Relaxed surfaces of ScSe (Fm-3m)

Miller indices refer to the conventional cell with roughly a = 5.4 Å. A slab's termination, or an adsorbate's site, needn't be the most stable one. Unless it was free, the lattice is the bulk crystal's, which may come from another functional.

A (100) slab (6 Sc and 6 Se atoms), relaxed in PBEsol:
12
Lattice="3.8147 0 0 0 3.8147 0 0 0 28.3869" pbc="T T F"
Se 1.907 1.907 7.114
Sc 0 0 7.637
Sc 1.907 1.907 9.856
Se 0 0 10.243
Se 1.907 1.907 12.713
Sc 0 0 12.993
Sc 1.907 1.907 15.394
Se 0 0 15.674
Se 1.907 1.907 18.144
Sc 0 0 18.531
Sc 1.907 1.907 20.75
Se 0 0 21.272
